Relaxed surfaces of CaLa3Hf2Ru2O12 (P1)

Miller indices refer to the conventional cell with roughly a = 5.6 Å, b = 5.8 Å, c = 8.0 Å, alpha = 90.0°, beta = 90.0°, gamma = 90.0°. A slab's termination, or an adsorbate's site, needn't be the most stable one. Unless it was free, the lattice is the bulk crystal's, which may come from another functional.

A (001) slab (4 Ca, 8 Hf, 12 La, 48 O and 8 Ru atoms), relaxed in r2SCAN with the first 28 atoms held:
80
Lattice="8.0172 0 0 -0.2247 8.0984 0 0 0 30.0608" pbc="T T F"
O 7.847 1.666 13.45
O 6.23 4.015 13.517
O 3.726 5.715 13.45
O 2.109 8.065 13.517
Ru 1.866 2.014 13.849
Ru 5.762 6.064 13.849
Hf 5.872 2.007 13.904
Hf 1.751 6.056 13.904
O 5.508 0.009 14.169
O 1.387 4.058 14.169
O 3.896 2.429 14.254
O 7.793 6.478 14.254
Ca 7.628 0.123 15.837
La 3.71 0.254 15.807
Ca 3.507 4.172 15.837
La 7.606 4.304 15.807
O 1.528 1.48 15.854
O 6.343 2.215 15.885
O 5.424 5.529 15.854
O 2.222 6.264 15.885
O 3.814 2.377 17.426
O 1.387 4.012 17.447
O 7.71 6.426 17.426
O 5.283 8.062 17.447
Hf 1.795 2.027 17.787
Ru 5.805 2.021 17.845
Ru 1.684 6.07 17.845
Hf 5.691 6.076 17.787
O 6.307 2.07 7.701
O 2.182 6.113 7.699
O 1.652 1.399 7.856
O 5.547 5.451 7.855
La 7.383 3.951 8.045
La 3.259 7.993 8.045
Ca 7.67 0.35 8.202
Ca 3.551 4.397 8.201
O 3.85 2.493 9.472
O 1.348 4.013 9.455
O 7.746 6.542 9.471
O 5.244 8.064 9.453
Ru 5.859 2.037 9.796
Hf 1.912 2.069 9.782
Ru 1.737 6.084 9.795
Hf 5.807 6.12 9.782
O 2.358 0.047 10.243
O 7.921 1.619 10.186
O 6.255 4.098 10.243
O 3.799 5.669 10.185
O 2.129 2.491 11.815
O 6.024 6.542 11.815
O 5.41 1.802 11.874
La 0.009 3.799 11.893
La 4.086 3.898 11.881
O 1.289 5.851 11.874
La 3.905 7.849 11.893
La -0.035 7.946 11.881
O 2.194 0.032 18.298
O 7.809 1.696 18.317
O 6.09 4.081 18.298
O 3.688 5.745 18.317
O 2.073 2.529 19.747
O 5.969 6.578 19.747
O 5.426 1.724 19.882
La 7.862 3.788 19.942
La 3.956 3.903 19.918
O 1.305 5.773 19.882
La 3.741 7.838 19.942
La -0.165 7.952 19.918
O 7.864 1.802 21.516
O 5.903 3.908 21.543
O 3.743 5.851 21.517
O 1.782 7.958 21.543
Hf 5.777 1.835 21.832
Hf 1.656 5.884 21.832
Ru 1.852 1.922 21.895
Ru 5.748 5.971 21.895
O 3.762 2.036 22.037
O 1.612 3.934 22.031
O 7.658 6.085 22.037
O 5.509 7.983 22.031

A (001) slab (4 Ca, 8 Hf, 12 La, 48 O and 8 Ru atoms), relaxed in r2SCAN with the first 28 atoms held:
80
Lattice="8.0172 0 0 -0.2247 8.0984 0 0 0 30.072" pbc="T T F"
Ru 1.866 2.014 12.229
Ru 5.762 6.064 12.229
Hf 5.872 2.007 12.285
Hf 1.751 6.056 12.285
O 5.508 0.009 12.549
O 1.387 4.058 12.549
O 3.896 2.429 12.634
O 7.793 6.478 12.634
Ca 7.628 0.123 14.218
La 3.71 0.254 14.187
O 1.528 1.48 14.234
Ca 3.507 4.172 14.218
La 7.606 4.304 14.187
O 5.424 5.529 14.234
O 6.343 2.215 14.265
O 2.222 6.264 14.265
O 3.814 2.377 15.807
O 1.387 4.012 15.827
O 7.71 6.426 15.807
O 5.283 8.062 15.827
Hf 1.795 2.027 16.167
Ru 5.805 2.021 16.225
Ru 1.684 6.07 16.225
Hf 5.691 6.076 16.167
O 2.192 0.036 16.647
O 6.088 4.085 16.647
O 7.801 1.693 16.656
O 3.68 5.742 16.656
O 3.977 2.121 8.08
O 1.75 4.031 8.105
O -0.144 6.17 8.08
O 5.646 8.08 8.105
Ru 5.924 1.944 8.323
Hf 2.024 2.048 8.28
Ru 1.803 5.993 8.323
Hf 5.92 6.098 8.28
O -0.05 1.858 8.605
O 3.846 5.907 8.605
O 6.001 4.03 8.65
O 1.88 8.08 8.65
La -0.045 3.837 10.14
La 3.851 7.887 10.14
O 2.168 2.413 10.215
La 4.039 3.966 10.183
O 6.065 6.462 10.215
La -0.082 8.016 10.183
O 5.467 1.782 10.262
O 1.346 5.831 10.262
O 7.861 1.679 11.804
O 3.74 5.728 11.804
O 6.222 4.037 11.879
O 2.101 8.086 11.879
O 2.033 2.5 18.193
La -0.097 3.767 18.236
La 3.974 3.884 18.19
O 5.929 6.549 18.193
La 3.799 7.817 18.236
La -0.147 7.933 18.19
O 5.321 1.784 18.251
O 1.2 5.833 18.251
O 7.766 1.587 19.824
O 3.645 5.636 19.824
O 6.174 4.01 19.954
O 2.054 8.059 19.954
Ru 1.796 2.028 20.275
Hf 5.756 1.986 20.292
Hf 1.635 6.035 20.292
Ru 5.693 6.077 20.275
O 5.365 0.009 20.563
O 1.244 4.058 20.563
O 3.823 2.485 20.677
O 7.719 6.535 20.677
Ca 7.831 0.423 21.865
Ca 3.71 4.472 21.865
La 3.479 0.258 22.1
La 7.375 4.307 22.1
O 6.363 2.208 22.241
O 2.242 6.257 22.241
O 1.671 1.519 22.376
O 5.567 5.568 22.376

A (011) slab (6 Ca, 12 Hf, 18 La, 72 O and 12 Ru atoms), relaxed in r2SCAN with the first 44 atoms held:
120
Lattice="11.2491 0 0 -5.4838 9.81 0 0 0 29.7564" pbc="T T F"
Ru -1.365 2.45 12.538
Ru 4.247 2.452 12.519
Ru -4.107 7.355 12.538
Ru 1.505 7.357 12.519
O 0.353 1.455 13.259
O -2.389 6.36 13.259
La 1.325 3.941 13.473
La -1.417 8.846 13.473
O 8.638 1.124 13.617
O 5.958 2.094 13.624
O 5.896 6.029 13.617
O 3.216 6.999 13.624
O 3.755 4.112 13.737
O 1.013 9.017 13.737
O 3.234 1.298 13.866
La 7.315 4.126 13.891
O 0.492 6.203 13.866
La 4.573 9.031 13.891
O -1.27 3.822 14.161
O -4.012 8.727 14.161
Hf 7.027 0.818 14.898
Hf 1.496 0.873 14.858
Hf 4.285 5.723 14.898
Hf -1.246 5.778 14.858
O 1.428 2.773 15.618
O -1.314 7.678 15.618
Ca 4.106 2.492 15.826
Ca 1.364 7.397 15.826
O 10.977 0.42 15.917
O 8.236 5.325 15.917
O 7.648 2.494 15.975
O 4.906 7.399 15.975
O 5.451 4.482 16.094
O 2.709 9.387 16.094
O 5.467 0.609 16.174
O 2.725 5.514 16.174
La -1.176 2.646 16.28
La -3.918 7.551 16.28
O 2.564 0.183 16.473
O -0.177 5.088 16.473
Ru 1.539 4.142 17.237
Ru 7.15 4.144 17.218
Ru -1.203 9.047 17.237
Ru 4.409 9.049 17.218
La 9.14 2.05 8.547
O 2.508 3.165 8.533
La 6.398 6.955 8.547
O -0.234 8.07 8.532
Ru 1.52 1.341 8.639
Ru -1.222 6.246 8.639
O 5.823 4.709 8.713
O 3.081 9.614 8.713
O 3.269 0.481 8.809
O 0.527 5.386 8.809
O 0.042 2.544 8.939
O -2.7 7.449 8.939
O -2.392 4.571 9.141
O -5.134 9.476 9.141
La 4.5 2.493 9.332
La 1.759 7.398 9.332
O 7.025 2.238 9.514
O 4.283 7.143 9.514
Hf 1.266 3.915 10.01
Hf -1.476 8.82 10.01
Hf 7.136 4.213 10.162
Hf 4.395 9.118 10.162
O 9.646 1.199 10.875
O 6.904 6.104 10.875
O 4.774 0.745 11.13
O 2.032 5.65 11.13
O 5.361 3.688 11.321
O 2.62 8.593 11.321
Ca 1.266 0.65 11.374
O 2.575 2.854 11.391
Ca -1.475 5.555 11.374
O -0.167 7.759 11.391
O -0.105 3.766 11.507
O -2.847 8.671 11.507
La 7.164 1.006 11.601
La 4.422 5.911 11.601
O 8.228 3.524 11.812
O 5.486 8.429 11.812
O 3.301 3.182 17.961
O 0.559 8.087 17.961
La 7.003 0.624 18.144
La 4.262 5.529 18.144
O 0.282 2.884 18.247
O -2.46 7.789 18.247
O 9.375 0.973 18.347
O 8.809 3.815 18.343
O 6.633 5.878 18.347
O 6.067 8.72 18.343
O 6.114 2.951 18.473
O 3.373 7.856 18.473
La 1.687 0.977 18.745
La -1.055 5.882 18.745
O 4.37 0.538 18.926
O 1.628 5.443 18.926
Hf 4.517 2.45 19.696
Hf -1.295 2.548 19.682
Hf 1.775 7.355 19.696
Hf -4.037 7.453 19.682
Ca 7.254 4.314 20.156
Ca 4.512 9.219 20.156
O 4.79 4.414 20.406
O 2.048 9.319 20.406
O -0.085 1.273 20.484
O 2.685 2.359 20.487
O -0.635 4.243 20.513
O -2.827 6.178 20.484
O -0.057 7.264 20.487
O -3.377 9.148 20.513
O 8.361 2.479 21.015
La 1.473 4.133 21.019
O 5.619 7.384 21.015
La -1.269 9.038 21.019
Ru 6.993 1.195 21.144
Ru 4.251 6.1 21.144
O 5.149 1.432 21.481
O 2.407 6.337 21.481

A (101) slab (6 Ca, 12 Hf, 18 La, 72 O and 12 Ru atoms), relaxed in r2SCAN with the first 52 atoms held:
120
Lattice="11.3787 0 0 -5.5177 9.958 0 0 0 30.8494" pbc="T T F"
O 0.424 0.072 12.396
O -2.596 4.783 12.41
O 3.355 5.051 12.396
O 0.334 9.762 12.41
Ru 4.344 0.979 13.128
Ru 10.029 0.957 13.133
Ru 1.581 5.936 13.133
Ru 7.275 5.958 13.128
O 8.245 1.852 13.794
O -0.204 6.831 13.794
O 2.777 2.095 13.876
O 5.707 7.074 13.876
O -0.113 2.287 14.233
O 2.817 7.266 14.233
O 6.716 4.368 14.326
La -1.068 4.537 14.3
O -1.732 9.347 14.326
La 1.862 9.516 14.3
La 4.277 4.07 14.371
La -4.171 9.049 14.371
O 5.515 1.734 14.733
O -2.933 6.713 14.733
O 1.568 4.599 14.768
O 4.499 9.578 14.768
Hf 7.274 2.647 15.385
Hf 1.491 2.667 15.448
Hf -1.174 7.626 15.385
Hf 4.421 7.646 15.448
O 1.544 0.723 16.114
O 8.932 3.624 16.108
O 4.475 5.702 16.114
O 0.484 8.603 16.108
La 4.155 0.78 16.532
O 7.753 0.978 16.531
Ca 10.151 1.281 16.477
La 7.086 5.759 16.532
O -0.695 5.957 16.531
Ca 1.703 6.26 16.477
O 3.189 3.004 16.594
O 6.119 7.983 16.594
O 0.243 3.18 16.987
O 6.194 3.448 16.973
O 3.174 8.159 16.987
O -2.254 8.427 16.973
Ru 4.42 4.333 17.71
Ru -1.264 4.355 17.704
Ru -4.028 9.312 17.71
Ru 1.666 9.334 17.704
O 11.084 0.249 18.37
O 2.636 5.228 18.37
O 5.616 0.492 18.453
O -2.832 5.471 18.453
O 9.602 2.859 9.127
O 1.153 7.838 9.127
La 3.608 1.377 9.321
La 6.538 6.356 9.321
Ru 7.564 2.776 9.353
O 5.479 3.038 9.43
Ru -0.884 7.755 9.353
O -2.969 8.017 9.43
O 7.636 0.815 9.531
O -0.812 5.794 9.531
O 7.945 4.672 9.676
O -0.503 9.651 9.676
O 1.194 0.94 9.771
O 4.124 5.919 9.771
La 10.055 0.759 9.997
La 1.606 5.738 9.997
O 2.712 3.381 10.181
O 5.643 8.36 10.181
Hf -1.59 4.261 10.64
Hf 1.341 9.24 10.64
Hf 4.486 4.188 10.832
Hf -3.962 9.167 10.832
O 3.12 0.369 11.546
O 6.05 5.348 11.546
O -1.14 2.408 11.621
O 1.791 7.388 11.621
O 0.295 4.645 11.819
O 3.225 9.624 11.819
La 1.319 2.426 11.965
La 4.25 7.405 11.965
O 4.895 2.675 12.192
Ca 7.172 3.066 12.21
O -3.553 7.654 12.192
Ca -1.276 8.045 12.21
O 2.755 0.684 18.698
O 5.685 5.663 18.698
La 1.753 2.86 18.802
La 4.683 7.839 18.802
La 7.196 2.479 18.941
La -1.252 7.458 18.941
O 9.589 2.762 19.065
O 1.141 7.741 19.064
O 8.379 0.264 19.201
O 4.476 3.002 19.164
O -0.07 5.243 19.201
O -3.972 7.981 19.164
Hf 4.271 1.041 20.069
Hf 7.202 6.02 20.069
Hf 10.309 1.009 20.158
Hf 1.86 5.989 20.158
O 7.291 4.151 20.753
O -1.157 9.13 20.753
O 0.18 2.537 20.873
O 3.111 7.516 20.873
O 6.045 1.578 20.96
La -1.361 4.44 20.959
O -2.403 6.557 20.96
La 1.569 9.419 20.959
O 3.126 2.067 21.346
O 3.225 4.851 21.284
O 6.057 7.046 21.346
O -5.223 9.83 21.283
Ca 5.087 3.691 21.382
Ca -3.361 8.67 21.382
Ru 1.801 3.594 21.537
Ru 4.731 8.573 21.537
O 9.126 0.363 21.713
O 0.678 5.342 21.712

A (010) slab (4 Ca, 8 Hf, 12 La, 48 O and 8 Ru atoms), relaxed in r2SCAN with the first 32 atoms held:
80
Lattice="7.9874 0 0 0.0985 11.2383 0 0 0 26.7336" pbc="T T F"
La 1.957 2.776 11.626
La 2.006 8.396 11.626
O 5.97 0.516 11.772
O 6.019 6.136 11.772
Ru 3.969 0.033 11.928
Ru 4.018 5.652 11.928
Hf 0.028 0.032 11.953
Hf 0.077 5.651 11.953
La 6.017 2.901 12.24
O 2.051 5.157 12.165
La 6.067 8.52 12.24
O 2.101 10.776 12.165
O 0.298 1.721 13.078
O 3.575 1.726 13.137
O 0.347 7.34 13.078
O 3.625 7.345 13.137
O 4.425 4.502 13.597
O 7.587 4.531 13.609
O 4.474 10.121 13.597
O 7.636 10.15 13.609
Ca 1.941 0.155 14.54
Ca 1.99 5.774 14.54
O 5.919 2.334 14.689
O 5.968 7.953 14.689
Hf 3.912 2.871 14.81
Ru 7.961 2.865 14.838
Hf 3.961 8.49 14.81
Ru 8.01 8.484 14.838
O 1.983 3.466 14.981
O 2.032 9.086 14.981
La 6.037 5.598 15.093
La 6.086 11.218 15.093
O 7.834 4.48 8.149
O 4.134 4.694 8.145
O 7.883 10.099 8.149
O 4.184 10.313 8.145
O 5.954 2.3 8.842
O 6.003 7.919 8.842
Ca 1.993 5.474 8.888
Ca 2.042 11.093 8.888
Ru 7.986 2.816 8.966
Ru 8.035 8.435 8.966
Hf 4.041 2.948 9.081
Hf 4.091 8.568 9.081
O 2.011 3.185 9.153
O 2.06 8.804 9.153
La 5.988 5.588 9.279
La 6.037 11.207 9.279
O 0.33 1.131 10.149
O 0.379 6.75 10.149
O 3.577 1.189 10.168
O 3.626 6.808 10.168
O 4.37 3.888 10.77
O 4.42 9.507 10.77
O 7.693 3.945 10.89
O 7.742 9.564 10.89
O 0.366 1.088 15.949
O 3.526 1.205 15.884
O 0.415 6.707 15.949
O 3.576 6.824 15.884
O 4.363 3.981 16.562
O 7.585 4.022 16.637
O 4.412 9.6 16.562
O 7.634 9.641 16.637
La 2.007 2.794 17.448
La 2.056 8.413 17.448
Hf 0.077 0.167 17.634
O 5.986 0.407 17.628
Hf 0.126 5.786 17.634
O 6.035 6.026 17.628
Ru 3.953 0.029 17.804
Ru 4.003 5.648 17.804
La 5.875 2.782 18.008
O 2.001 5.139 17.967
La 5.924 8.401 18.008
O 2.05 10.758 17.967
O 0.094 1.91 18.617
O 0.143 7.529 18.617
O 3.837 1.778 18.657
O 3.887 7.397 18.657

A (1-10) slab (4 Ca, 8 Hf, 12 La, 48 O and 8 Ru atoms, net moment 0.1 μB), relaxed in r2SCAN with the first 35 atoms held:
80
Lattice="7.9874 0 0 0.0026 8.1015 0 0 0 30.4418" pbc="T T F"
O 4.28 2.682 12.073
O 7.441 2.712 12.06
O 0.258 6.002 12.149
O 3.431 6.05 12.103
La 5.872 0.593 12.262
La 5.892 4.518 12.339
O 5.827 6.689 13.635
O 0.153 0.363 13.692
O 3.43 0.408 13.729
O 1.838 2.944 13.781
Hf 3.767 2.404 14.086
Ru 7.816 2.42 14.109
Ru 3.826 6.461 14.088
Hf 7.873 6.478 14.107
O 5.774 1.942 14.384
O 4.243 4.405 14.434
O 7.48 4.48 14.517
O 1.86 6.283 14.608
Ca 1.796 0.308 15.834
La 1.765 4.23 15.928
O 3.382 2.111 16.11
O 4.233 6.844 16.079
O 7.395 6.874 16.067
O 0.209 2.062 16.156
La 5.843 0.579 16.346
La 5.825 4.755 16.269
O 5.778 2.749 17.641
O 0.106 4.525 17.698
O 3.383 4.57 17.736
O 1.791 7.106 17.788
Ru 3.777 2.521 18.095
Hf 7.823 2.538 18.114
Hf 3.72 6.566 18.093
Ru 7.769 6.582 18.116
O 5.727 6.104 18.391
O 3.441 1.612 7.99
O 0.344 2.109 8.03
O 7.526 6.91 7.963
La 2.212 3.516 8.144
O 4.467 6.44 8.107
Ca 1.464 0.149 8.164
La 6.321 4.935 8.318
La 5.649 0.452 8.39
O 5.899 2.713 9.454
O 0.342 4.375 9.692
O 1.892 6.896 9.841
O 3.438 4.301 9.894
Ru 3.892 2.26 10.034
Hf 7.835 2.395 10.086
Hf 3.802 6.291 10.086
Ru 7.863 6.43 10.079
O 7.416 0.389 10.341
O 4.315 0.206 10.388
O 5.836 5.881 10.419
O 1.841 2.035 10.475
Ca 1.865 4.25 11.86
La 1.855 0.112 11.982
O 4.215 0.467 18.437
O 7.43 0.526 18.5
O 1.814 2.341 18.617
Ca 1.807 4.414 20.023
La 1.784 0.364 20.112
O 4.109 2.889 20.065
O 7.387 2.892 20.078
O 0.213 6.231 20.111
O 3.365 6.271 20.094
La 5.802 0.657 20.355
La 5.764 4.69 20.415
O 7.897 0.511 21.693
O 3.669 0.565 21.698
O 1.753 2.671 21.713
O 5.825 6.736 21.736
Hf 3.747 2.645 22.005
Ru 7.748 2.578 22.005
Hf 7.916 6.516 22.042
Ru 3.767 6.613 22.022
O 5.757 2.381 22.204
O 3.946 4.628 22.215
O 7.594 4.555 22.239
O 1.852 6.625 22.339

A (01-1) slab (6 Ca, 12 Hf, 18 La, 72 O and 12 Ru atoms, net moment 1.5 μB), relaxed in r2SCAN with the first 44 atoms held:
120
Lattice="11.2387 0 0 5.6098 9.8956 0 0 0 29.6441" pbc="T T F"
Ru 5.551 1.541 12.483
Ru 11.171 1.541 12.483
Ru 8.364 6.474 12.499
Ru 13.984 6.474 12.499
O 3.862 0.503 13.226
O 9.482 0.503 13.226
Ca 5.438 8.264 13.42
Ca 11.057 8.264 13.42
O 5.051 3.253 13.522
O 10.67 3.253 13.522
O 7.213 5.168 13.721
O 12.832 5.168 13.721
O 4.452 6.106 13.687
O 10.071 6.106 13.687
O 7.745 8.017 13.785
O 13.365 8.017 13.785
La 2.666 3.001 13.917
La 8.285 3.001 13.917
O 1.079 0.905 14.082
O 6.699 0.905 14.082
Hf 8.324 9.687 14.775
Hf 13.944 9.687 14.775
Hf 5.517 4.811 14.866
Hf 11.137 4.811 14.866
O 9.976 8.681 15.541
O 15.596 8.681 15.541
La 8.375 6.549 15.712
La 13.995 6.549 15.712
O 3.234 1.496 15.852
O 8.853 1.496 15.852
O 6.641 3.464 15.937
O 12.261 3.464 15.937
O 3.826 4.361 15.928
O 9.445 4.361 15.928
La 5.588 1.333 16.231
La 11.207 1.333 16.231
O 5.994 6.294 16.193
O 11.613 6.294 16.193
O 7.165 9.09 16.404
O 12.784 9.09 16.404
Ru 5.481 8.026 17.145
Ru 11.101 8.026 17.145
Ru 2.685 3.063 17.161
Ru 8.304 3.063 17.161
O 4.067 2.821 8.272
Ru 2.824 0.453 8.432
Ru 4.99 4.496 8.42
Ca 10.549 1.811 8.655
O 9.448 3.995 8.768
O 5.159 6.449 8.771
O 1.535 1.736 8.967
O 10.051 9.46 9.036
O 7.464 8.681 9.093
O 15.771 9.554 9.143
Ca 5.715 1.433 9.236
O 7.928 1.51 9.232
La 8.449 6.249 9.154
O 10.596 6.485 9.312
O 12.898 8.483 9.264
O 6.621 4.226 9.442
O 12.701 4.497 9.421
La 13.916 6.48 9.381
Hf 5.637 8.174 9.935
Hf 2.751 3.115 10.025
Hf 8.329 3.186 10.154
Hf 11.171 8.168 10.169
O 10.023 2.244 10.948
La 14.159 9.85 10.944
O 4.385 2.184 10.976
O 6.797 6.872 11.18
O 15.214 7.631 11.176
La 11.232 4.717 11.27
O 3.274 4.836 11.307
O 8.79 4.972 11.274
La 8.276 9.852 11.27
O 12.295 6.856 11.421
O 11.662 9.786 11.439
O 9.498 7.804 11.507
La 5.597 4.795 11.581
O 5.975 9.613 11.554
O 1.619 2.55 11.683
O 7.149 2.678 11.814
O 9.426 6.95 17.791
O 14.94 7.074 17.846
Ca 10.993 4.814 18.062
Ca 5.386 4.85 18.062
O 10.605 9.729 18.112
O 16.289 9.823 18.117
O 9.98 2.64 18.227
O 4.423 2.706 18.205
O 13.4 4.606 18.332
O 1.493 1.791 18.439
O 7.134 1.78 18.371
O 7.721 4.61 18.389
La 13.966 9.452 18.411
La 8.254 9.547 18.603
O 6.619 7.439 18.819
O 12.161 7.364 18.752
Hf 13.845 6.258 19.438
Hf 8.316 6.369 19.454
Hf 5.557 1.208 19.634
Hf 11.035 1.551 19.722
O 4.297 5.402 20.073
O 9.898 5.287 20.21
O 3.695 0.914 20.282
La 3.116 3.138 20.335
O 9.106 7.991 20.352
La 7.796 3.447 20.553
O 14.339 7.935 20.571
O 12.436 9.844 20.597
O 5.643 2.81 20.79
O 16.635 9.708 20.848
O 12.531 5.507 20.899
La 5.434 7.342 20.927
La 11.249 7.664 20.86
Ru 11.138 4.005 21.035
O 7.169 5.746 20.997
Ru 9.032 0.081 21.062
O 9.688 2.313 21.113
O 12.313 2.487 21.182

A (112) slab (4 Ca, 8 Hf, 12 La, 48 O and 8 Ru atoms, net moment 0.1 μB), relaxed in r2SCAN with the first 32 atoms held:
80
Lattice="8.0172 0 0 -0.1291 11.3779 0 0 0 26.6789" pbc="T T F"
O 3.597 10.125 11.385
La 3.888 1.36 11.762
La 7.97 1.437 11.865
Ru 5.676 4.409 11.922
Hf 1.666 4.454 11.885
O 3.685 4.956 11.874
Hf 1.622 10.049 11.948
Ru 5.633 10.093 11.914
O 7.672 3.873 11.999
Ca 3.378 7.35 12.003
La 7.477 7.465 12.073
O 7.663 10.104 12.493
O 1.258 6.107 13.037
O 5.295 8.305 12.967
O 2.109 0.373 13.082
O 5.205 2.836 13.174
O 2.093 8.807 13.505
O 1.927 3.377 13.647
O 5.154 11.324 13.577
O 5.959 5.583 13.671
O 7.623 1.631 14.228
La 7.785 4.244 14.604
La 3.849 4.321 14.707
Hf 5.562 7.338 14.728
O 7.581 7.84 14.716
Ru 1.641 1.599 14.757
Hf 5.647 1.555 14.791
O 3.551 6.757 14.841
Ru 1.555 7.293 14.765
Ca 7.274 10.234 14.845
La 3.356 10.349 14.916
O 3.672 1.61 15.336
O 2.192 3.004 8.05
O 2.004 8.917 8.082
O 5.926 10.926 8.142
O 5.578 5.202 8.193
O 7.685 7.353 8.479
Ru 1.697 7.189 8.934
La 7.886 9.733 8.895
Ru 1.783 1.512 9.016
Hf 5.858 1.296 9.081
O 7.748 1.981 9.091
Hf 5.819 6.931 9.102
La 3.892 9.861 9.082
O 3.805 0.926 9.172
La 3.607 4.448 9.211
Ca 7.435 4.253 9.372
O 3.775 7.186 9.412
O 1.402 5.445 10.048
O 5.36 3.086 10.165
O 6.035 8.805 10.17
O 1.193 11.276 10.252
O 6.294 5.964 10.708
O 6.065 0.478 10.835
O 1.241 8.421 10.801
O 2.045 2.681 10.931
O 6.002 3.278 15.847
O 5.168 9.007 15.783
O 1.151 11.201 15.788
O 0.983 5.705 15.994
O 6.111 0.361 16.437
O 1.247 2.918 16.456
O 5.797 6.212 16.596
O 1.826 8.599 16.567
O 3.49 4.586 17.267
La 3.614 7.289 17.434
La 7.725 7.469 17.439
O 3.493 10.701 17.505
Ca 3.403 1.758 17.609
Hf 1.463 4.69 17.575
Hf 1.447 10.503 17.568
La 7.439 1.93 17.749
Ru 5.545 4.462 17.725
Ru 5.522 10.163 17.68
O 7.582 9.786 17.781
O 7.582 4.342 18.169
O 1.384 0.86 18.494
O 5.262 2.78 18.527
O 1.618 6.473 18.501
O 5.261 8.547 18.558

A (-112) slab (4 Ca, 8 Hf, 12 La, 48 O and 8 Ru atoms, net moment 1.1 μB), relaxed in r2SCAN with the first 32 atoms held:
80
Lattice="8.1015 0 0 -0.2249 11.2468 0 0 0 26.5585" pbc="T T F"
O 7.96 4.168 11.339
Ca -0.086 6.847 11.671
Hf 1.846 4.275 11.823
La 4.094 6.892 11.76
Ru 5.801 9.848 11.847
O 7.857 10.387 11.792
Ru 5.904 4.238 11.864
O 3.753 9.316 11.876
Hf 1.757 9.806 11.887
La 3.806 1.626 11.993
La 7.732 1.559 11.952
O 3.844 4.292 12.389
O 1.636 2.503 12.948
O 5.643 0.306 12.954
O 6.262 5.963 13.028
O 1.217 8.235 13.047
O 6.383 3.001 13.511
O 1.45 5.336 13.538
O 5.98 8.839 13.613
O 2.05 10.978 13.581
O 3.798 6.989 14.185
Ca 3.853 9.668 14.517
O 3.92 1.962 14.637
La -0.068 9.713 14.605
O 7.917 0.89 14.721
Ru 1.864 1.423 14.692
Hf 5.921 1.38 14.732
Ru 1.742 7.059 14.709
Hf 5.785 7.097 14.668
La 3.57 4.38 14.798
La 7.746 4.447 14.839
O 7.783 7.113 15.235
O 6.179 3.383 8.081
O 2.129 5.306 8.081
O 6.062 8.924 8.098
O 1.593 10.954 8.066
O 3.995 1.456 8.572
Ca 3.969 4.132 8.844
Ru 1.99 1.417 8.918
La 0.132 4.162 8.88
Hf 5.914 1.657 9.024
O 7.879 6.54 9.036
Ru 1.86 6.941 9.022
Hf 5.923 7.213 9.078
O 3.843 7.509 9.104
La 3.616 9.967 9.101
La 7.768 10.056 9.197
O 7.99 1.421 9.328
O 5.583 11.022 10.018
O 2.248 3.113 10.131
O 5.349 5.464 10.144
O 1.483 8.732 10.108
O 2.525 0.172 10.733
O 5.662 2.511 10.744
O 6.246 8.103 10.779
O 2.001 6.062 10.866
O 5.558 5.354 15.746
O 1.492 3.13 15.755
O 2.1 8.799 15.77
O 5.021 11.087 15.823
O 2.059 0.302 16.435
O 6.213 2.529 16.414
O 2.245 5.777 16.362
O 5.456 8.21 16.461
O 7.799 9.818 17.182
Ca 8.02 1.155 17.288
La 4.048 1.333 17.462
Hf 1.751 3.91 17.549
O 3.784 3.887 17.542
Ru 5.881 4.338 17.535
O 7.976 4.721 17.502
Hf 1.786 9.696 17.451
Ru 5.709 9.938 17.575
La 3.763 6.988 17.684
La 7.605 7.074 17.688
O 3.676 9.975 18.006
O 6.125 0.327 18.415
O 1.643 2.203 18.416
O 1.588 7.941 18.435
O 5.643 6.126 18.576

A (110) slab (4 Ca, 8 Hf, 12 La, 48 O and 8 Ru atoms, net moment 3.5 μB), relaxed in r2SCAN with the first 35 atoms held:
80
Lattice="7.9874 0 0 -0.0959 8.0166 0 0 0 30.5472" pbc="T T F"
O 7.62 2.2 12.095
O 0.246 5.382 12.138
O 3.523 5.421 12.094
O 4.383 2.115 12.167
Ca 1.889 7.522 12.253
La 1.905 3.604 12.384
O 1.978 1.423 13.61
O 4.324 7.724 13.824
O 7.485 7.713 13.794
O 5.918 5.276 13.912
Ru 7.956 1.736 14.143
Hf -0.024 5.743 14.136
Hf 3.907 1.712 14.158
Ru 3.917 5.723 14.152
O 1.95 6.238 14.345
O 3.522 3.727 14.508
O 5.914 1.997 14.629
O 0.349 3.772 14.558
La 5.916 7.856 15.918
La 5.983 3.921 16.046
O 3.57 1.301 16.143
O 7.57 6.096 16.144
O 0.293 1.262 16.187
O 4.334 6.011 16.217
Ca 1.936 3.401 16.302
La 1.856 7.5 16.434
O 1.929 5.319 17.659
O 7.532 3.592 17.843
O 4.371 3.603 17.873
O 5.965 1.155 17.961
Hf 0.023 1.622 18.185
Ru 3.964 1.603 18.202
Hf 3.858 5.608 18.207
Ru 7.906 5.632 18.192
O 1.997 2.117 18.394
La 5.719 0.276 7.982
O 3.599 1.408 7.957
O 7.468 6.581 8.046
O 0.318 1.646 8.078
O 4.459 6.301 8.096
La 6.229 4.672 8.166
Ca 2.378 3.349 8.399
La 1.725 7.779 8.445
O 1.946 5.481 9.387
O 4.398 3.869 9.599
O 6.032 1.298 9.942
O 7.462 3.862 9.88
Ru 4.001 1.79 10.067
Hf 0.019 1.897 10.089
Hf 3.827 5.834 10.114
Ru -0.062 5.897 10.074
O 1.989 2.344 10.33
O 3.423 7.788 10.435
O 0.374 7.922 10.476
O 5.868 6.1 10.574
La 5.921 3.934 11.94
La 6.023 0.005 12.043
O 3.458 7.625 18.545
O 0.313 7.638 18.58
O 5.903 5.878 18.685
O 3.549 5.147 20.115
O 4.359 1.877 20.235
O 7.634 1.956 20.195
La 5.947 3.789 20.156
O 0.232 5.199 20.213
La 5.992 7.723 20.302
La 1.932 3.475 20.503
Ca 1.959 7.423 20.521
O 5.966 5.556 21.836
O 4.007 7.523 21.839
O 7.884 7.564 21.797
O 2.044 1.458 21.867
Ru 0.007 1.558 22.136
Hf 4.085 1.592 22.161
Hf 0.009 5.532 22.169
Ru 3.955 5.575 22.254
O 6.039 1.491 22.378
O 0.077 3.539 22.362
O 3.916 3.614 22.374
O 1.963 5.708 22.376
